Crystal record: Cs3ScF6 (I4/m)

This crystal was built from Fr3LuF6 (I4/m; itself a constructed crystal) by replacing Lu by Sc, then replacing Fr by Cs.

Method
Our DFT code relaxed the cell in r2SCAN, with our DFT code's soft PAW datasets, plane waves to 500 eV, Gaussian smearing of 0.02 eV. That geometry also served for the hybrid HSE06 (VASP). A copy was also relaxed with PBEsol (our DFT code) and the machine-learned potential PET-MAD-S 1.6.

Computing times, on virtual CPUs of a shared AMD EPYC server
Method | k-points | One run
r2SCAN (our DFT code) | 5×5×5 | 43 s on 1 CPU
PBEsol (our DFT code) | 5×5×5 | 32 s on 1 CPU
r2SCAN+SOC (our DFT code) | 5×5×5 | 1.8 min on 4 CPUs
DD-r2SCANH (VASP) | 3×3×3 | not given
HSE06 (VASP) | 3×3×3 | not given
HSE06+BSE (VASP) | 4×4×4 | not given
PET-MAD-S 1.6 | n/a | under 1 s on 1 CPU
One run is the wall time to compute the 10-atom cell from scratch, at fixed geometry with those k-points, plus any analysis of its bands, orbitals and charges, which differs between methods. One run of DD-r2SCANH (VASP) leaves out the run for its permittivity. The time of a method with +BSE in its name includes its semilocal bands and screening, but not the run whose gap it borrows.

Structure
{"space_group": "I4/m (No. 87)", "abc_angstrom": [6.679, 6.679, 9.824], "angles": [90, 90, 90], "sites": [["F", "4e", 0, 0, 0.2931], ["F", "8h", 0.2284, 0.3663, 0], ["Sc", "2b", 0, 0, 0.5], ["Cs", "2a", 0, 0, 0], ["Cs", "4d", 0, 0.5, 0.25]]}

Sc has 6 F at 2.02 to 2.03 Å.

Properties
Property | r2SCAN | HSE06 | PBEsol | PET-MAD-S 1.6
Band gap (eV) | 7.24 | 8.43 | 6.43 | n/a
Formation energy (eV/atom) | −3.554 | n/a | −3.305 | −3.576
Volume per atom (Å³) | 21.91 | n/a | 21.42 | 21.81
Mean static permittivity | 8.7 | n/a | 10.6 | n/a
Bulk modulus (GPa) | n/a | n/a | n/a | 33
Harmonic-mean electron mass (m_e) | 0.476 | n/a | 0.462 | n/a

In r2SCAN the gap is indirect; the valence edge is mainly F p. The hybrid DD-r2SCANH in the program VASP disagrees on the band gap, giving 11.52 eV. Excitons were added by the Bethe-Salpeter equation (HSE06+BSE, in VASP), on PBEsol bands moved rigidly to the gap of HSE06. In tests, such excitons' binding energies lay up to 35% above those of published calculations. The ions are held still. In a polar crystal their screening weakens the real binding, at times severalfold if it is well under 1 eV. The equation's k-mesh and limited bands can put its refractive index 5% off, or 10% near the absorption edge. HSE06's gap is often 1 to 3 eV too narrow in a wide-gap crystal, and about 1 eV in a thin film, which puts the excitons too low by as much, and an index up to 15% too high. In HSE06+BSE, the lowest direct exciton's binding energy is 2.55 eV, the lowest bright exciton's energy is 6.37 eV and the mean refractive index at 589 nm is 1.57. The binding energy counts from the smallest direct gap, and that exciton is dark or weak.

Stability
At 0 K, r2SCAN finds no imaginary vibration at the zone centre, though PBEsol finds a vibration that is very soft or unstable.